Relaxed structures from a DFT study of CH2C(CH2)O adsorbed on Cu(111)

They can include metastable forms and reference structures, such as a clean host or a free molecule. Learned potentials proposed many of the starting structures, and made any amorphous part.

A slab (C3Cu64H4O), relaxed in rev-vdW-DF2 with the first 32 atoms held:
72
Lattice="10.2041 0 0 -5.102 8.837 0 0 0 22.5" pbc="T T F"
Cu 1.276 0.736 6
Cu 3.826 0.736 6
Cu 6.378 0.736 6
Cu 8.929 0.736 6
Cu 0 2.946 6
Cu 2.551 2.946 6
Cu 5.102 2.946 6
Cu 7.653 2.946 6
Cu -1.276 5.155 6
Cu 1.275 5.155 6
Cu 3.826 5.155 6
Cu 6.378 5.155 6
Cu -2.551 7.364 6
Cu 0 7.364 6
Cu 2.551 7.364 6
Cu 5.102 7.364 6
Cu 0 0 8.083
Cu 2.551 0 8.083
Cu 5.102 0 8.083
Cu 7.653 0 8.083
Cu -1.276 2.209 8.083
Cu 1.275 2.209 8.083
Cu 3.826 2.209 8.083
Cu 6.378 2.209 8.083
Cu -2.551 4.418 8.083
Cu 0 4.418 8.083
Cu 2.551 4.418 8.083
Cu 5.102 4.418 8.083
Cu -3.827 6.628 8.083
Cu -1.276 6.628 8.083
Cu 1.276 6.628 8.083
Cu 3.826 6.628 8.083
Cu 2.519 1.492 10.134
Cu 5.07 1.499 10.133
Cu 3.807 3.706 10.129
Cu 6.356 3.708 10.133
Cu -2.579 5.909 10.149
Cu -0.033 5.894 10.145
Cu 2.52 5.897 10.139
Cu -1.308 8.117 10.139
Cu 1.243 8.117 10.134
Cu -0.016 1.475 10.214
Cu 7.641 1.481 10.151
Cu -1.279 3.674 10.168
Cu 1.227 3.682 10.17
Cu 5.072 5.936 10.18
Cu -3.869 8.123 10.173
Cu 3.801 8.114 10.165
Cu 8.768 0.728 12.22
Cu 1.412 0.766 12.223
Cu 3.851 0.763 12.193
Cu 6.303 0.751 12.191
Cu 2.567 3.015 12.161
Cu 5.078 2.981 12.201
Cu 7.592 2.975 12.187
Cu -1.315 5.166 12.205
Cu 1.222 5.167 12.204
Cu 3.784 5.174 12.205
Cu 6.345 5.177 12.21
Cu 2.444 7.335 12.172
Cu -2.566 7.362 12.2
Cu -0.045 7.367 12.205
Cu 5.023 7.356 12.286
Cu -0.02 2.944 12.362
O 4.56 8.739 13.885
C 0.427 0.763 14.182
C 1.77 0.279 14.276
C 0.095 2.174 14.303
H -3.225 8.049 14.496
H 2.523 0.927 14.73
H -0.92 2.348 14.679
H 0.851 2.787 14.807

A slab (C3Cu64H4O), relaxed in rev-vdW-DF2 with the first 32 atoms held:
72
Lattice="10.2041 0 0 -5.102 8.837 0 0 0 22.5" pbc="T T F"
Cu 1.276 0.736 6
Cu 3.826 0.736 6
Cu 6.378 0.736 6
Cu 8.929 0.736 6
Cu 0 2.946 6
Cu 2.551 2.946 6
Cu 5.102 2.946 6
Cu 7.653 2.946 6
Cu -1.276 5.155 6
Cu 1.275 5.155 6
Cu 3.826 5.155 6
Cu 6.378 5.155 6
Cu -2.551 7.364 6
Cu 0 7.364 6
Cu 2.551 7.364 6
Cu 5.102 7.364 6
Cu 0 0 8.083
Cu 2.551 0 8.083
Cu 5.102 0 8.083
Cu 7.653 0 8.083
Cu -1.276 2.209 8.083
Cu 1.275 2.209 8.083
Cu 3.826 2.209 8.083
Cu 6.378 2.209 8.083
Cu -2.551 4.418 8.083
Cu 0 4.418 8.083
Cu 2.551 4.418 8.083
Cu 5.102 4.418 8.083
Cu -3.827 6.628 8.083
Cu -1.276 6.628 8.083
Cu 1.276 6.628 8.083
Cu 3.826 6.628 8.083
Cu 2.52 1.492 10.134
Cu 5.075 1.481 10.141
Cu -1.313 3.7 10.13
Cu 1.253 3.703 10.145
Cu 3.803 3.689 10.137
Cu 6.353 3.686 10.122
Cu -0.031 5.911 10.142
Cu 2.526 5.914 10.143
Cu 5.072 5.915 10.143
Cu 1.25 8.117 10.141
Cu -0.023 1.483 10.178
Cu 7.658 1.466 10.171
Cu -2.591 5.927 10.16
Cu -3.861 8.139 10.198
Cu -1.331 8.11 10.178
Cu 3.818 8.124 10.193
Cu 6.344 0.75 12.204
Cu 3.819 0.775 12.197
Cu 1.317 0.912 12.226
Cu -0.058 3.048 12.168
Cu 2.539 3.025 12.199
Cu 5.08 2.954 12.196
Cu 7.62 2.961 12.195
Cu 3.776 5.148 12.187
Cu 6.346 5.098 12.165
Cu -1.314 5.186 12.205
Cu 1.235 5.199 12.212
Cu 5.045 7.264 12.225
Cu -0.038 7.387 12.214
Cu 2.493 7.379 12.193
Cu -2.585 7.36 12.292
Cu 8.911 0.768 12.353
O -4.044 7.648 13.905
C 0.793 0.082 14.193
C 9.606 0.5 14.3
C 1.878 1.007 14.287
H 2.857 0.574 14.518
H 1.686 1.989 14.724
H 3.844 8.545 14.672
H -0.753 1.461 14.804

A slab (C3Cu64H4O), relaxed in rev-vdW-DF2 with the first 32 atoms held:
72
Lattice="10.2041 0 0 -5.102 8.837 0 0 0 22.5" pbc="T T F"
Cu 1.276 0.736 6
Cu 3.826 0.736 6
Cu 6.378 0.736 6
Cu 8.929 0.736 6
Cu 0 2.946 6
Cu 2.551 2.946 6
Cu 5.102 2.946 6
Cu 7.653 2.946 6
Cu -1.276 5.155 6
Cu 1.275 5.155 6
Cu 3.826 5.155 6
Cu 6.378 5.155 6
Cu -2.551 7.364 6
Cu 0 7.364 6
Cu 2.551 7.364 6
Cu 5.102 7.364 6
Cu 0 0 8.083
Cu 2.551 0 8.083
Cu 5.102 0 8.083
Cu 7.653 0 8.083
Cu -1.276 2.209 8.083
Cu 1.275 2.209 8.083
Cu 3.826 2.209 8.083
Cu 6.378 2.209 8.083
Cu -2.551 4.418 8.083
Cu 0 4.418 8.083
Cu 2.551 4.418 8.083
Cu 5.102 4.418 8.083
Cu -3.827 6.628 8.083
Cu -1.276 6.628 8.083
Cu 1.276 6.628 8.083
Cu 3.826 6.628 8.083
Cu -0.016 1.49 10.127
Cu 7.625 1.483 10.135
Cu -1.298 3.687 10.134
Cu 1.257 3.701 10.132
Cu 3.8 3.694 10.147
Cu 6.351 3.692 10.142
Cu -2.579 5.902 10.137
Cu 5.064 5.904 10.144
Cu -3.867 8.117 10.137
Cu 2.548 1.473 10.178
Cu 5.075 1.471 10.175
Cu -0.029 5.921 10.156
Cu 2.515 5.934 10.17
Cu -1.303 8.117 10.165
Cu 1.239 8.132 10.217
Cu 3.769 8.104 10.165
Cu 1.239 0.747 12.209
Cu 8.964 0.771 12.158
Cu 6.439 0.892 12.23
Cu -0.018 2.962 12.201
Cu 2.516 2.959 12.213
Cu 5.059 2.991 12.201
Cu 7.652 3.007 12.197
Cu -1.336 5.134 12.186
Cu 1.239 5.14 12.187
Cu 3.783 5.169 12.207
Cu 6.321 5.169 12.203
Cu -2.663 7.342 12.169
Cu -0.128 7.276 12.224
Cu 5.051 7.372 12.203
Cu 3.76 0.733 12.286
Cu 2.505 7.392 12.355
O -0.372 8.454 13.887
C 5.962 0.021 14.188
C 6.219 1.422 14.29
C 1.915 7.861 14.299
H 5.354 2.054 14.512
H 7.162 1.745 14.737
H 1.557 6.892 14.666
H 2.822 8.205 14.81

A slab (C3Cu64H4O), relaxed in rev-vdW-DF2 with the first 32 atoms held:
72
Lattice="10.2041 0 0 -5.102 8.837 0 0 0 22.5" pbc="T T F"
Cu 1.276 0.736 6
Cu 3.826 0.736 6
Cu 6.378 0.736 6
Cu 8.929 0.736 6
Cu 0 2.946 6
Cu 2.551 2.946 6
Cu 5.102 2.946 6
Cu 7.653 2.946 6
Cu -1.276 5.155 6
Cu 1.275 5.155 6
Cu 3.826 5.155 6
Cu 6.378 5.155 6
Cu -2.551 7.364 6
Cu 0 7.364 6
Cu 2.551 7.364 6
Cu 5.102 7.364 6
Cu 0 0 8.083
Cu 2.551 0 8.083
Cu 5.102 0 8.083
Cu 7.653 0 8.083
Cu -1.276 2.209 8.083
Cu 1.275 2.209 8.083
Cu 3.826 2.209 8.083
Cu 6.378 2.209 8.083
Cu -2.551 4.418 8.083
Cu 0 4.418 8.083
Cu 2.551 4.418 8.083
Cu 5.102 4.418 8.083
Cu -3.827 6.628 8.083
Cu -1.276 6.628 8.083
Cu 1.276 6.628 8.083
Cu 3.826 6.628 8.083
Cu -0.035 1.493 10.133
Cu 2.525 1.481 10.141
Cu 5.073 1.483 10.141
Cu 7.622 1.491 10.138
Cu 1.242 3.7 10.139
Cu 3.798 3.698 10.143
Cu 6.354 3.703 10.141
Cu 2.518 5.912 10.139
Cu 5.082 5.91 10.141
Cu 3.791 8.121 10.133
Cu -1.305 3.719 10.151
Cu -2.558 5.917 10.208
Cu -0.046 5.918 10.193
Cu -3.837 8.107 10.16
Cu -1.302 8.094 10.208
Cu 1.228 8.109 10.151
Cu 1.218 0.79 12.185
Cu 3.796 0.793 12.188
Cu 6.354 0.778 12.193
Cu 8.888 0.76 12.198
Cu -0.022 2.942 12.192
Cu 7.606 2.946 12.194
Cu 2.525 2.963 12.205
Cu 5.066 2.967 12.203
Cu 1.288 5.148 12.176
Cu 3.798 5.169 12.205
Cu 6.313 5.153 12.189
Cu 2.543 7.386 12.191
Cu 5.026 7.387 12.185
Cu -1.284 5.078 12.303
Cu -2.676 7.437 12.279
Cu 0.061 7.411 12.303
O -2.428 7.273 14.218
C -1.3 6.627 14.329
C -1.308 5.178 14.361
C -0.053 7.366 14.357
H -2.251 4.741 14.704
H -0.154 8.4 14.703
H -0.418 4.692 14.773
H 0.815 6.844 14.772

A slab (C3Cu64H4O), relaxed in rev-vdW-DF2 with the first 32 atoms held:
72
Lattice="10.2041 0 0 -5.102 8.837 0 0 0 22.5" pbc="T T F"
Cu 1.276 0.736 6
Cu 3.826 0.736 6
Cu 6.378 0.736 6
Cu 8.929 0.736 6
Cu 0 2.946 6
Cu 2.551 2.946 6
Cu 5.102 2.946 6
Cu 7.653 2.946 6
Cu -1.276 5.155 6
Cu 1.275 5.155 6
Cu 3.826 5.155 6
Cu 6.378 5.155 6
Cu -2.551 7.364 6
Cu 0 7.364 6
Cu 2.551 7.364 6
Cu 5.102 7.364 6
Cu 0 0 8.083
Cu 2.551 0 8.083
Cu 5.102 0 8.083
Cu 7.653 0 8.083
Cu -1.276 2.209 8.083
Cu 1.275 2.209 8.083
Cu 3.826 2.209 8.083
Cu 6.378 2.209 8.083
Cu -2.551 4.418 8.083
Cu 0 4.418 8.083
Cu 2.551 4.418 8.083
Cu 5.102 4.418 8.083
Cu -3.827 6.628 8.083
Cu -1.276 6.628 8.083
Cu 1.276 6.628 8.083
Cu 3.826 6.628 8.083
Cu -0.023 1.487 10.143
Cu 2.524 1.488 10.143
Cu 5.066 1.501 10.144
Cu 7.614 1.485 10.135
Cu -1.301 3.697 10.145
Cu 1.253 3.699 10.146
Cu 6.355 3.699 10.133
Cu -0.019 5.919 10.128
Cu 1.228 8.123 10.123
Cu 3.81 8.112 10.143
Cu 3.808 3.723 10.185
Cu -2.585 5.908 10.171
Cu 2.549 5.907 10.161
Cu 5.096 5.898 10.199
Cu -3.857 8.096 10.195
Cu -1.341 8.108 10.176
Cu 1.25 0.779 12.189
Cu 3.792 0.766 12.197
Cu 6.327 0.757 12.198
Cu 8.883 0.781 12.192
Cu 5.077 2.947 12.214
Cu 7.66 2.915 12.195
Cu -0.008 2.958 12.214
Cu 2.525 2.97 12.211
Cu 6.459 5.042 12.219
Cu -1.223 5.158 12.164
Cu 1.253 5.177 12.202
Cu -0.042 7.391 12.196
Cu 2.447 7.424 12.161
Cu 4.987 7.458 12.233
Cu 3.763 5.191 12.295
Cu -2.582 7.363 12.351
O 4.731 6.278 13.9
C 5.957 5.845 14.185
C 6.191 4.435 14.262
C -3.173 6.816 14.29
H 5.314 3.817 14.483
H 7.125 4.093 14.714
H -3.504 7.795 14.656
H -2.264 6.453 14.782
